Relaxed point defects in Cs2GaAlSe4 (C2)

Each is one defect in a periodic cell, named by the atoms that it adds and removes. Nearby atoms may have rearranged, and its site needn't be the most stable one. Unless it was free, the lattice is the bulk crystal's, which may come from another functional.

Se in place of one Cs atom (Al6Cs11Ga6Se25, charge -3), relaxed in r2SCAN:
48
Lattice="0 -12.7401 0 0.9371 -6.3701 -11.2534 11.6828 -6.3701 0.0534" pbc="T T T"
Cs 8.476 -14.447 -11.183
Ga 4.431 -12.993 -11.199
Ga 12.534 -12.826 -11.169
Se 2.175 -13.892 -10.664
Se 6.817 -17.732 -10.394
Se 10.704 -11.525 -10.267
Se 3.68 -10.87 -9.936
Se 9.2 -20.396 -9.396
Se 1.499 -7.723 -9.268
Se 5.475 -14.054 -9.179
Cs 11.679 -17.585 -8.808
Cs 3.307 -16.996 -8.712
Al 3.352 -12.916 -8.663
Al 7.469 -19.018 -8.477
Cs 7.192 -10.925 -8.509
Al 11.36 -12.795 -8.369
Se 5.683 -7.588 -7.579
Se 9.624 -14.193 -7.508
Se 1.737 -14.092 -7.274
Se 8.197 -17.745 -6.589
Se 11.975 -11.485 -6.453
Se 4.18 -11.53 -6.389
Cs 6.2 -14.55 -5.694
Cs 2.423 -8.231 -5.657
Cs 10.219 -20.928 -5.624
Ga 6.385 -19.045 -5.649
Ga 10.163 -12.821 -5.602
Ga 2.432 -12.785 -5.449
Se 8.321 -11.435 -4.857
Se 4.584 -4.992 -4.764
Se 0.566 -11.442 -4.615
Se 7.126 -7.532 -3.713
Se 10.737 -13.962 -3.571
Se 2.944 -14.142 -3.48
Al 8.898 -12.625 -2.856
Cs 5.089 -10.916 -2.906
Al 5.242 -6.285 -2.822
Al 1.132 -12.789 -2.731
Cs 9.102 -17.155 -2.534
Se 3.544 -7.773 -2.175
Cs 1.198 -4.824 -2.243
Se 7.101 -13.981 -2.038
Se 10.988 -7.756 -1.865
Se 9.304 -11.189 -0.999
Se 1.672 -11.454 -0.852
Se 5.632 -5.098 -0.851
Cs 3.997 -14.397 -0.054
Ga 7.68 -12.7 -0.058

Se in place of one Cs atom (Al6Cs11Ga6Se25, charge -2, atomic moments summing to 0.6 μB), relaxed in r2SCAN:
48
Lattice="0 -12.7401 0 0.9371 -6.3701 -11.2534 11.6828 -6.3701 0.0534" pbc="T T T"
Cs 4.846 -20.944 -11.215
Ga 4.874 -12.767 -11.21
Cs 12.531 -20.71 -10.881
Cs 9.224 -15.005 -10.764
Se 6.893 -17.873 -10.427
Se 10.793 -11.308 -10.355
Se 3.089 -11.441 -10.273
Se 9.072 -20.675 -9.39
Se 5.52 -14.048 -9.253
Se 1.607 -7.414 -9.321
Al 7.512 -19.108 -8.459
Se 11.075 -17.179 -8.468
Cs 3.773 -17.321 -8.389
Al 3.694 -12.745 -8.372
Al 11.443 -12.548 -8.4
Cs 7.463 -10.997 -8.404
Se 5.68 -7.697 -7.599
Se 2.076 -14.251 -7.459
Se 9.693 -13.93 -7.505
Se 8.001 -17.781 -6.531
Se 11.993 -11.247 -6.457
Se 4.288 -11.481 -6.415
Cs 1.906 -8.629 -6.161
Cs 10.37 -20.533 -6.035
Cs 6.321 -14.581 -5.579
Ga 2.472 -12.831 -5.564
Ga 10.215 -12.624 -5.58
Ga 6.229 -6.409 -5.624
Se 0.647 -11.514 -4.707
Se 8.39 -11.326 -4.678
Se 4.395 -5.099 -4.73
Se 10.797 -14.029 -3.694
Se 6.872 -7.665 -3.655
Se 3.081 -14.058 -3.552
Cs 8.988 -17.375 -2.767
Al 1.282 -12.694 -2.75
Al 8.977 -12.734 -2.827
Cs 5.12 -10.86 -2.777
Al 5.059 -6.359 -2.798
Cs 1.186 -4.6 -2.827
Se 7.168 -14.082 -2.025
Se 3.273 -7.675 -1.9
Se 11.148 -7.631 -1.855
Se 9.629 -11.575 -0.865
Se 1.846 -11.284 -0.898
Se 5.701 -5.035 -0.898
Ga 7.783 -12.849 -0.009
Ga 0.023 -12.599 -0.02

Se in place of one Cs atom (Al6Cs11Ga6Se25, charge -4, atomic moments summing to 0.6 μB), loosely relaxed in r2SCAN:
48
Lattice="0 -12.7401 0 0.9371 -6.3701 -11.2534 11.6828 -6.3701 0.0534" pbc="T T T"
Cs 8.423 -14.301 -11.214
Se 1.85 -14.093 -10.845
Se 6.875 -17.768 -10.35
Se 10.678 -11.408 -10.298
Se 9.279 -20.423 -9.366
Se 3.233 -10.804 -9.428
Se 5.266 -14.213 -9.291
Se 1.394 -7.672 -9.324
Al 3.083 -13.105 -9.033
Cs 11.496 -17.501 -8.591
Cs 3.295 -17.13 -8.636
Cs 6.829 -11.051 -8.6
Al 7.536 -19.063 -8.464
Al 11.321 -12.685 -8.397
Se 5.749 -7.64 -7.609
Se 9.571 -14.057 -7.507
Se 1.88 -14.052 -7.207
Se 8.234 -17.773 -6.579
Se 12.016 -11.431 -6.48
Cs 2.552 -8.467 -5.924
Se 4.572 -11.435 -5.784
Ga 6.388 -19.072 -5.673
Cs 6.217 -14.59 -5.655
Cs 10.286 -20.903 -5.607
Ga 10.209 -12.727 -5.579
Ga 2.671 -12.699 -5.42
Se 4.548 -17.768 -4.902
Se 8.407 -11.333 -4.8
Se 0.656 -11.455 -4.666
Se 7.139 -7.511 -3.733
Se 10.84 -13.859 -3.559
Se 2.89 -14.25 -3.473
Al 5.25 -6.203 -2.877
Al 1.157 -12.804 -2.766
Al 8.984 -12.549 -2.823
Cs 9.166 -17.098 -2.61
Cs 5.268 -10.865 -2.528
Se 3.546 -7.836 -2.509
Se 7.225 -13.961 -2.015
Cs 1.246 -4.731 -2.048
Se 10.935 -7.664 -1.891
Se 5.829 -4.869 -1.093
Se 1.729 -11.479 -0.873
Se 9.35 -11.128 -0.927
Ga 3.205 -7.027 -0.217
Cs 3.951 -14.611 0.003
Ga 7.767 -12.708 -0.021
Ga 11.558 -6.358 0.052

Se in place of one Ga atom (Al6Cs12Ga5Se25, charge +1), relaxed in r2SCAN:
48
Lattice="0 -12.7401 0 0.9371 -6.3701 -11.2534 11.6828 -6.3701 0.0534" pbc="T T T"
Cs 8.608 -14.609 -11.172
Ga 4.858 -12.785 -11.216
Se 6.871 -17.836 -10.37
Se 3.064 -11.397 -10.372
Se 10.865 -11.371 -10.199
Se 9.254 -20.482 -9.294
Se 5.409 -14.065 -9.244
Se 1.585 -7.665 -9.09
Al 7.473 -19.11 -8.431
Cs 11.365 -17.323 -8.401
Al 3.616 -12.698 -8.44
Cs 3.684 -17.26 -8.313
Cs 7.395 -10.938 -8.325
Al 11.436 -12.702 -8.244
Se 1.803 -14.041 -7.625
Se 5.674 -7.686 -7.555
Se 9.62 -14.03 -7.516
Se 8.09 -17.801 -6.523
Se 4.198 -11.414 -6.501
Se 12.046 -11.409 -6.37
Cs 10.167 -20.94 -5.72
Ga 2.399 -12.771 -5.672
Cs 6.311 -14.544 -5.6
Ga 6.31 -6.414 -5.6
Ga 10.214 -12.766 -5.529
Cs 2.468 -8.197 -5.485
Se 0.579 -11.397 -4.829
Se 8.427 -11.398 -4.688
Se 4.54 -5.05 -4.67
Se 2.978 -14.046 -3.69
Se 10.808 -14.049 -3.583
Se 6.939 -7.695 -3.649
Al 1.182 -12.695 -2.957
Cs 8.923 -17.255 -2.887
Cs 5.211 -10.938 -2.868
Al 9.008 -12.694 -2.757
Al 5.149 -6.368 -2.767
Cs 1.245 -4.585 -2.793
Se 11.018 -7.642 -2.11
Se 7.206 -14.052 -1.962
Se 3.358 -7.728 -1.911
Se 1.766 -11.366 -1.007
Se 9.57 -11.408 -0.817
Se 5.759 -5.104 -0.822
Cs 4.024 -14.607 -0.032
Ga 7.764 -12.785 0.018
Cs 0.005 -8.074 -0.002
Se 0.006 -0.074 -0.001

Se in place of one Al atom (Al5Cs12Ga6Se25, charge +1), loosely relaxed in r2SCAN:
48
Lattice="0 -12.7401 0 0.9371 -6.3701 -11.2534 11.6828 -6.3701 0.0534" pbc="T T T"
Ga 8.73 -19.151 -11.204
Cs 0.979 -14.523 -11.244
Ga 4.857 -12.746 -11.218
Se 10.753 -11.427 -10.538
Se 6.928 -17.785 -10.36
Se 3.067 -11.369 -10.323
Se 1.498 -7.75 -9.414
Se 5.448 -14.027 -9.256
Se 9.282 -20.449 -9.245
Cs 3.718 -17.264 -8.452
Al 7.498 -19.069 -8.422
Cs 11.406 -17.408 -8.388
Al 3.638 -12.702 -8.413
Se 11.397 -12.678 -8.391
Cs 7.409 -10.895 -8.382
Se 1.845 -14.073 -7.595
Se 5.681 -7.649 -7.587
Se 9.62 -14.138 -7.407
Se 8.073 -17.749 -6.505
Se 4.215 -11.425 -6.471
Se 12.076 -11.452 -6.255
Cs 10.166 -20.89 -5.593
Ga 2.405 -12.783 -5.632
Ga 6.274 -6.377 -5.618
Cs 6.183 -14.546 -5.526
Cs 2.481 -8.222 -5.538
Ga 10.209 -12.787 -5.441
Se 0.607 -11.414 -4.769
Se 8.411 -11.423 -4.68
Se 4.473 -5.046 -4.715
Se 2.988 -14.066 -3.667
Se 6.873 -7.684 -3.677
Se 10.812 -14.069 -3.535
Cs 8.943 -17.283 -2.913
Al 1.204 -12.708 -2.856
Cs 5.095 -10.93 -2.792
Al 5.1 -6.332 -2.79
Al 9.003 -12.7 -2.723
Cs 1.248 -4.545 -2.668
Se 11.066 -7.692 -1.991
Se 7.21 -14.053 -1.924
Se 3.319 -7.675 -1.911
Se 1.808 -11.438 -0.898
Se 5.73 -5.054 -0.861
Se 9.601 -11.419 -0.803
Ga 11.671 -19.143 -0.089
Cs 4.028 -14.547 -0.061
Cs 7.728 -8.219 -0.049

Cs in place of one Se atom (Al6Cs13Ga6Se23, charge +1), relaxed in r2SCAN:
48
Lattice="0 -12.7401 0 0.9371 -6.3701 -11.2534 11.6828 -6.3701 0.0534" pbc="T T T"
Ga 1.08 -19.11 -11.209
Ga 8.521 -19.262 -11.028
Se 3.225 -11.259 -10.387
Se 11.007 -11.37 -10.23
Se 6.662 -17.962 -10.148
Se 5.46 -14.015 -9.301
Se 1.717 -7.579 -9.187
Se 8.935 -20.527 -8.997
Al 3.681 -12.641 -8.477
Cs 7.871 -11.286 -8.494
Cs 11.43 -17.209 -8.375
Cs 3.528 -17.05 -8.341
Al 11.57 -12.641 -8.273
Cs 4.98 -8.654 -8.291
Al 7.569 -18.767 -8.067
Se 1.773 -13.883 -7.738
Se 9.818 -14.047 -7.451
Se 4.251 -11.436 -6.462
Se 8.441 -17.434 -6.346
Se 12.042 -11.35 -6.312
Ga 6.379 -19.013 -5.883
Ga 2.322 -12.712 -5.71
Cs 10.191 -20.841 -5.516
Cs 6.38 -14.58 -5.538
Ga 10.238 -12.732 -5.465
Cs 2.116 -8.12 -5.273
Se 4.522 -5.018 -4.832
Se 0.566 -11.384 -4.747
Se 8.418 -11.406 -4.595
Se 2.876 -14.114 -3.858
Se 6.871 -7.68 -3.894
Se 10.741 -14.024 -3.477
Al 5.168 -6.321 -2.94
Cs 8.999 -17.335 -2.797
Al 1.201 -12.702 -2.848
Cs 5.146 -10.849 -2.792
Cs 1.138 -4.563 -2.78
Al 8.934 -12.698 -2.632
Se 3.364 -7.612 -1.971
Se 7.154 -14.087 -1.841
Se 11.148 -7.679 -1.813
Se 5.857 -5.102 -0.953
Se 1.913 -11.431 -0.941
Cs 3.914 -14.648 -0.708
Se 9.424 -11.525 -0.598
Cs 0.077 -8.179 -0.045
Cs 7.806 -8.249 -0.026
Ga 4.019 -6.349 -0.032

Cs in place of one Se atom (Al6Cs13Ga6Se23, charge +3), loosely relaxed in r2SCAN:
48
Lattice="0 -12.7401 0 0.9371 -6.3701 -11.2534 11.6828 -6.3701 0.0534" pbc="T T T"
Ga 8.488 -19.273 -11.217
Ga 1.079 -19.141 -11.189
Cs 8.753 -14.549 -11.197
Se 3.251 -11.262 -10.382
Se 6.651 -17.868 -10.24
Se 11.033 -11.396 -10.142
Se 5.454 -14.019 -9.286
Se 1.786 -7.602 -9.179
Se 9.038 -20.48 -9.102
Cs 11.679 -17.181 -8.556
Al 7.919 -18.573 -8.474
Cs 3.359 -17.006 -8.543
Al 3.663 -12.643 -8.471
Cs 7.803 -11.29 -8.503
Al 11.598 -12.735 -8.24
Cs 5.023 -8.389 -7.927
Se 1.748 -13.892 -7.768
Se 9.808 -14.138 -7.47
Se 4.158 -11.41 -6.46
Se 8.287 -17.562 -6.425
Se 12.089 -11.494 -6.261
Ga 2.257 -12.76 -5.712
Cs 6.207 -14.447 -5.598
Cs 10.358 -21.055 -5.546
Ga 10.2 -12.796 -5.488
Ga 6.62 -18.686 -5.257
Cs 2.001 -8.326 -5.276
Se 4.479 -5.175 -4.931
Se 0.42 -11.524 -4.779
Se 8.352 -11.441 -4.69
Se 2.817 -14.174 -3.868
Se 6.971 -7.699 -3.811
Se 10.642 -14.073 -3.482
Al 1.13 -12.777 -2.857
Al 5.076 -6.419 -2.869
Cs 5.051 -10.951 -2.826
Al 8.846 -12.717 -2.723
Cs 1.038 -4.624 -2.69
Cs 9.174 -17.284 -2.462
Se 3.331 -7.701 -1.955
Se 7.033 -14.106 -1.933
Se 11.115 -7.743 -1.755
Se 1.841 -11.431 -0.996
Se 5.802 -5.113 -1.021
Se 9.337 -11.496 -0.708
Cs 3.786 -14.63 -0.564
Cs 0.04 -8.127 -0.039
Ga 4 -6.38 -0.02

Cs in place of one Se atom (Al6Cs13Ga6Se23, charge -1), relaxed in r2SCAN:
48
Lattice="0 -12.7401 0 0.9371 -6.3701 -11.2534 11.6828 -6.3701 0.0534" pbc="T T T"
Cs 8.7 -14.606 -11.168
Ga 4.876 -12.761 -11.185
Cs 12.394 -21.227 -10.99
Se 10.622 -11.631 -10.728
Se 6.807 -17.832 -10.419
Se 3.123 -11.344 -10.298
Se 9.194 -20.414 -9.26
Se 1.556 -7.548 -9.297
Se 5.506 -13.991 -9.208
Cs 3.692 -17.323 -8.727
Al 7.374 -19.086 -8.469
Cs 11.406 -17.112 -8.466
Al 3.733 -12.62 -8.4
Cs 7.776 -10.994 -8.366
Al 11.408 -12.319 -8.337
Se 9.668 -14.043 -7.698
Se 1.846 -13.889 -7.683
Se 5.607 -7.726 -7.624
Se 7.852 -17.728 -6.549
Se 4.291 -11.35 -6.462
Cs 6.727 -14.31 -5.691
Ga 10.917 -12.927 -5.681
Ga 6.102 -6.409 -5.674
Ga 2.464 -12.701 -5.649
Cs 1.139 -3.705 -5.588
Cs 9.751 -20.641 -5.513
Cs 2.322 -8.346 -5.482
Se 0.546 -11.527 -4.801
Se 8.995 -11.397 -4.698
Se 4.293 -5.115 -4.722
Se 3.13 -14.004 -3.738
Se 6.73 -7.689 -3.714
Se 10.801 -14.405 -3.196
Al 1.224 -12.802 -2.876
Cs 8.828 -17.299 -2.843
Al 9.146 -12.813 -2.791
Cs 5.179 -10.936 -2.814
Al 4.983 -6.36 -2.778
Cs 0.978 -5.046 -2.279
Se 7.11 -13.958 -2.053
Se 11.231 -7.913 -2.018
Se 3.322 -7.781 -1.806
Se 1.762 -11.484 -0.98
Se 5.663 -5.032 -0.916
Se 9.5 -11.448 -0.777
Cs 3.811 -14.564 -0.066
Ga 7.697 -12.81 -0.026
Ga 11.626 -6.51 -0.022

Cs in place of one Se atom (Al6Cs13Ga6Se23, charge +2, atomic moments summing to 0.5 μB), relaxed in r2SCAN:
48
Lattice="0 -12.7401 0 0.9371 -6.3701 -11.2534 11.6828 -6.3701 0.0534" pbc="T T T"
Ga 1.086 -19.127 -11.201
Ga 8.48 -19.286 -11.056
Se 3.261 -11.24 -10.392
Se 11.02 -11.389 -10.197
Se 6.607 -17.973 -10.144
Se 5.464 -14.013 -9.328
Se 1.729 -7.595 -9.182
Se 8.956 -20.524 -8.986
Cs 11.592 -17.185 -8.455
Al 3.699 -12.631 -8.489
Cs 7.844 -11.32 -8.5
Cs 3.409 -17.015 -8.444
Al 11.575 -12.68 -8.252
Al 7.671 -18.718 -8.185
Cs 4.967 -8.554 -8.189
Se 1.77 -13.853 -7.773
Se 9.827 -14.094 -7.416
Se 4.242 -11.436 -6.461
Se 8.402 -17.423 -6.381
Se 12.047 -11.396 -6.289
Ga 6.528 -18.844 -5.689
Ga 2.311 -12.719 -5.723
Cs 10.314 -20.93 -5.517
Cs 6.301 -14.454 -5.543
Ga 10.221 -12.745 -5.44
Cs 2.056 -8.181 -5.295
Se 4.521 -5.058 -4.921
Se 0.529 -11.423 -4.763
Se 8.406 -11.405 -4.578
Se 2.858 -14.13 -3.876
Se 6.915 -7.675 -3.925
Se 10.72 -14.021 -3.44
Al 5.151 -6.336 -2.957
Al 1.189 -12.719 -2.854
Cs 5.089 -10.898 -2.823
Cs 9.107 -17.3 -2.652
Cs 1.068 -4.558 -2.723
Al 8.901 -12.705 -2.618
Se 3.36 -7.607 -2.005
Se 7.11 -14.104 -1.847
Se 11.147 -7.694 -1.804
Se 1.902 -11.441 -0.953
Se 5.865 -5.108 -1.014
Cs 3.862 -14.655 -0.67
Se 9.383 -11.545 -0.567
Ga 4.029 -6.343 -0.056
Cs 0.106 -8.167 -0.039
Cs 7.841 -8.219 -0.004

Ga in place of one Se atom (Al6Cs12Ga7Se23, charge +1), relaxed in r2SCAN:
48
Lattice="0 -12.7401 0 0.9371 -6.3701 -11.2534 11.6828 -6.3701 0.0534" pbc="T T T"
Cs 0.979 -14.497 -11.247
Ga 4.831 -12.768 -11.218
Ga 1.009 -6.315 -10.957
Se 6.94 -17.811 -10.497
Se 3.061 -11.418 -10.28
Se 11.005 -11.33 -9.631
Se 9.274 -20.458 -9.475
Se 5.417 -14.056 -9.26
Se 1.619 -7.838 -9.17
Al 7.506 -19.114 -8.558
Cs 11.429 -17.499 -8.491
Cs 3.81 -17.279 -8.462
Al 3.63 -12.735 -8.354
Cs 7.411 -10.94 -8.442
Al 11.333 -13.259 -8.236
Se 5.706 -7.706 -7.683
Se 9.455 -14.521 -7.629
Se 1.834 -14.079 -7.475
Ga 11.503 -10.717 -6.9
Se 8.016 -17.81 -6.605
Se 4.239 -11.512 -6.381
Ga 10.499 -13.087 -5.835
Cs 6.264 -14.563 -5.666
Ga 6.242 -6.43 -5.698
Cs 2.581 -8.292 -5.585
Ga 2.372 -12.78 -5.496
Cs 10.071 -20.513 -5.288
Se 8.909 -11.376 -5.066
Se 4.444 -5.07 -4.785
Se 0.64 -11.324 -4.62
Se 10.984 -14.076 -3.694
Se 6.804 -7.705 -3.716
Se 2.839 -14.034 -3.481
Al 9.199 -12.629 -3.001
Cs 8.854 -17.148 -2.919
Cs 5.013 -10.902 -2.784
Al 5.052 -6.33 -2.829
Cs 1.212 -4.502 -2.68
Al 1.126 -12.577 -2.634
Se 7.268 -13.851 -2.248
Se 3.266 -7.651 -1.932
Se 10.906 -7.358 -1.645
Se 9.654 -11.371 -1.006
Se 5.698 -5.065 -0.894
Se 1.821 -11.359 -0.669
Ga 7.829 -12.73 -0.168
Cs 3.994 -14.582 -0.031
Cs 7.685 -8.218 0.002

Ga in place of one Se atom (Al6Cs12Ga7Se23, charge +3), relaxed in r2SCAN:
48
Lattice="0 -12.7401 0 0.9371 -6.3701 -11.2534 11.6828 -6.3701 0.0534" pbc="T T T"
Ga 8.9 -19.229 -11.185
Ga 1.149 -18.92 -11.103
Se 7.083 -17.889 -10.382
Se 3.024 -11.499 -10.275
Se 11.091 -23.724 -10.14
Se 5.489 -14.105 -9.285
Se 9.453 -20.452 -9.162
Se 1.683 -7.356 -8.989
Cs 4.107 -17.322 -8.569
Al 3.658 -12.876 -8.476
Al 11.386 -12.641 -8.51
Cs 7.343 -10.882 -8.505
Al 7.59 -19.135 -8.399
Cs 11.41 -17.297 -8.365
Se 9.57 -13.857 -7.709
Ga 12.076 -22.854 -7.558
Se 1.715 -14.343 -7.604
Se 5.766 -7.742 -7.616
Se 7.994 -17.741 -6.488
Se 4.06 -11.765 -6.437
Ga 6.205 -6.411 -5.653
Ga 2.25 -13.01 -5.498
Ga 9.781 -13.014 -5.546
Cs 2.649 -8.468 -5.525
Cs 6.051 -14.728 -5.396
Cs 9.886 -20.732 -5.299
Se 4.304 -5.18 -4.806
Se 0.501 -11.587 -4.703
Se 8.367 -11.393 -4.714
Se 10.907 -13.971 -3.782
Se 6.76 -7.73 -3.701
Se 2.841 -14.221 -3.542
Cs 8.925 -17.333 -2.759
Al 4.996 -6.366 -2.838
Al 1.154 -12.735 -2.69
Al 9.09 -12.665 -2.739
Cs 5.117 -11.046 -2.744
Cs 1.254 -4.569 -2.594
Se 7.388 -14.106 -1.928
Se 3.281 -7.755 -1.921
Se 11.056 -7.559 -1.547
Se 1.955 -11.346 -0.891
Se 5.639 -5.073 -0.919
Se 9.719 -11.432 -0.829
Cs 7.627 -8.306 -0.17
Cs 0.129 -8.065 -0.199
Cs 4.019 -14.587 -0.011
Ga 3.897 -6.455 0.005

Ga in place of one Se atom (Al6Cs12Ga7Se23, charge -1), relaxed in r2SCAN:
48
Lattice="0 -12.7401 0 0.9371 -6.3701 -11.2534 11.6828 -6.3701 0.0534" pbc="T T T"
Ga 12.609 -12.771 -11.198
Cs 8.775 -14.515 -11.136
Se 3.023 -11.415 -10.387
Se 6.918 -17.814 -10.333
Se 10.863 -11.398 -10.304
Se 1.554 -7.801 -9.416
Se 9.298 -20.453 -9.26
Se 5.409 -14.035 -9.284
Cs 3.69 -17.296 -8.526
Al 7.504 -19.116 -8.41
Cs 11.347 -17.285 -8.403
Al 3.606 -12.681 -8.449
Cs 7.571 -11.006 -8.399
Al 11.561 -12.694 -8.282
Se 9.672 -14.054 -7.567
Se 1.803 -14.02 -7.64
Se 5.715 -7.73 -7.568
Se 8.093 -17.836 -6.475
Se 4.196 -11.417 -6.506
Ga 0.721 -4.771 -6.392
Cs 6.419 -14.538 -5.652
Cs 2.286 -8.173 -5.682
Ga 2.399 -12.797 -5.648
Ga 10.346 -12.465 -5.626
Ga 6.284 -6.441 -5.603
Cs 10.134 -20.949 -5.508
Se 0.598 -11.434 -4.776
Se 4.48 -5.083 -4.755
Se 8.232 -11.414 -4.686
Se 3.002 -14.046 -3.675
Se 10.759 -14.014 -3.621
Se 6.878 -7.684 -3.616
Cs 8.994 -17.265 -2.767
Al 1.201 -12.703 -2.834
Al 8.958 -12.699 -2.828
Cs 5.091 -10.928 -2.812
Al 5.077 -6.339 -2.809
Cs 1.178 -4.517 -2.699
Se 3.28 -7.683 -1.971
Se 11.055 -7.633 -1.952
Se 7.168 -14.062 -1.933
Se 1.816 -11.434 -0.907
Se 9.546 -11.423 -0.851
Se 5.67 -5.049 -0.877
Cs 3.892 -14.557 -0.008
Cs 11.657 -14.548 0.01
Ga 7.778 -12.794 0.019
Ga 3.875 -6.41 -0.006

Ga in place of one Se atom (Al6Cs12Ga7Se23, charge -3), loosely relaxed in r2SCAN:
48
Lattice="0 -12.7401 0 0.9371 -6.3701 -11.2534 11.6828 -6.3701 0.0534" pbc="T T T"
Cs 4.924 -20.808 -11.184
Ga 8.798 -19.066 -11.207
Cs 0.943 -14.525 -11.234
Ga 4.813 -12.737 -11.186
Se 7.054 -17.681 -10.414
Se 10.828 -11.391 -10.357
Se 2.978 -11.422 -10.314
Se 9.464 -20.375 -9.347
Se 1.528 -7.685 -9.324
Se 5.402 -14.03 -9.223
Cs 7.667 -10.902 -8.503
Al 3.601 -12.686 -8.374
Al 11.446 -12.683 -8.432
Al 7.325 -19.307 -8.326
Cs 3.826 -17.394 -8.296
Cs 11.21 -17.352 -8.286
Ga 5.477 -8.176 -7.73
Se 1.806 -14.066 -7.569
Se 9.652 -14.03 -7.588
Se 8.077 -17.767 -6.507
Se 12.014 -11.389 -6.49
Se 4.225 -11.449 -6.425
Ga 6.135 -6.762 -5.889
Cs 9.816 -20.856 -5.612
Cs 6.321 -14.64 -5.602
Ga 2.428 -12.808 -5.588
Ga 10.236 -12.77 -5.615
Cs 2.53 -8.132 -5.56
Se 8.402 -11.46 -4.756
Se 0.619 -11.404 -4.738
Se 4.505 -4.93 -4.558
Se 10.835 -14.049 -3.654
Se 3.014 -14.029 -3.57
Se 6.906 -7.665 -3.39
Cs 8.85 -17.329 -2.983
Al 1.205 -12.673 -2.81
Al 9.044 -12.689 -2.799
Cs 5.162 -10.845 -2.762
Al 5.133 -6.275 -2.756
Cs 1.301 -4.519 -2.847
Se 7.26 -14.012 -1.955
Se 11.066 -7.644 -1.974
Se 3.281 -7.627 -1.894
Se 1.789 -11.396 -0.871
Se 9.699 -11.384 -0.919
Se 5.675 -5.004 -0.752
Cs 7.835 -8.162 0.031
Ga 11.668 -6.411 0.025

Ga in place of one Se atom (Al6Cs12Ga7Se23, charge -2, atomic moments summing to 0.3 μB), relaxed in r2SCAN:
48
Lattice="0 -12.7401 0 0.9371 -6.3701 -11.2534 11.6828 -6.3701 0.0534" pbc="T T T"
Cs 8.791 -14.541 -11.146
Se 10.793 -11.446 -10.47
Se 3.036 -11.398 -10.412
Se 6.881 -17.813 -10.311
Se 1.532 -7.732 -9.398
Se 9.296 -20.435 -9.252
Se 5.408 -14.032 -9.283
Cs 3.576 -17.317 -8.454
Al 3.622 -12.65 -8.457
Al 7.504 -19.106 -8.396
Cs 11.378 -17.238 -8.424
Al 11.476 -12.558 -8.272
Cs 7.695 -11.006 -8.329
Se 1.815 -13.974 -7.658
Se 9.648 -14.073 -7.623
Se 5.724 -7.719 -7.534
Se 8.127 -17.832 -6.468
Se 4.222 -11.385 -6.519
Ga 0.611 -4.678 -6.443
Cs 6.501 -14.524 -5.684
Ga 2.424 -12.773 -5.664
Cs 2.201 -8.078 -5.654
Ga 10.457 -12.504 -5.617
Ga 6.318 -6.425 -5.577
Cs 10.13 -20.974 -5.52
Se 0.618 -11.428 -4.782
Se 4.55 -5.035 -4.719
Se 8.248 -11.461 -4.649
Se 3.039 -14.039 -3.702
Se 6.899 -7.692 -3.601
Se 10.693 -14.153 -3.513
Al 1.224 -12.718 -2.855
Cs 8.986 -17.301 -2.773
Al 8.936 -12.764 -2.809
Cs 5.104 -10.94 -2.824
Al 5.111 -6.325 -2.791
Cs 1.139 -4.591 -2.802
Se 3.307 -7.675 -1.971
Se 11.113 -7.695 -1.991
Se 7.097 -14.072 -1.9
Se 1.817 -11.446 -0.923
Se 9.524 -11.45 -0.839
Se 5.699 -5.051 -0.849
Cs 3.845 -14.55 0.016
Cs 11.638 -14.595 0.037
Ga 7.74 -12.798 0.029
Ga 3.891 -6.403 -0.003
Ga 11.659 -6.426 0.022

Ga in place of one Al atom (Al5Cs12Ga7Se24, charge -2), relaxed in r2SCAN:
48
Lattice="0 -12.7401 0 0.9371 -6.3701 -11.2534 11.6828 -6.3701 0.0534" pbc="T T T"
Se 10.658 -23.873 -11.151
Cs 4.643 -20.888 -11.152
Ga 8.66 -19.154 -11.205
Cs 8.993 -14.427 -11.1
Se 6.846 -17.819 -10.317
Se 3.046 -11.454 -10.343
Se 1.268 -7.47 -9.4
Se 9.276 -20.455 -9.266
Se 5.424 -14.114 -9.296
Cs 7.697 -11.054 -8.494
Al 7.459 -19.151 -8.43
Cs 11.406 -17.22 -8.391
Al 3.666 -12.738 -8.432
Ga 11.089 -12.156 -8.363
Cs 3.384 -17.389 -8.316
Se 1.845 -14.048 -7.603
Se 5.685 -7.779 -7.563
Se 9.612 -14.304 -7.17
Se 8.093 -17.896 -6.517
Se 4.283 -11.446 -6.52
Se 0.59 -5.093 -5.903
Cs 2.275 -8.186 -5.685
Cs 10.316 -21.09 -5.577
Cs 6.375 -14.544 -5.625
Ga 2.475 -12.789 -5.636
Ga 6.308 -6.494 -5.606
Ga 10.358 -12.828 -5.468
Se 0.671 -11.444 -4.783
Se 8.437 -11.45 -4.675
Se 4.556 -5.091 -4.72
Se 3.092 -14.053 -3.684
Se 6.91 -7.741 -3.624
Se 10.799 -14.068 -3.383
Cs 8.928 -17.216 -3.178
Al 1.275 -12.718 -2.828
Cs 5.127 -10.927 -2.784
Al 5.122 -6.38 -2.79
Al 8.979 -12.699 -2.729
Cs 1.266 -4.547 -2.567
Se 3.312 -7.712 -1.961
Se 11.186 -7.721 -2.023
Se 7.116 -14.007 -1.934
Se 1.893 -11.427 -0.929
Se 5.679 -5.069 -0.866
Se 9.518 -11.399 -0.77
Ga 11.542 -18.96 -0.075
Cs 0.029 -8.217 -0.018
Ga 3.905 -6.442 0.004
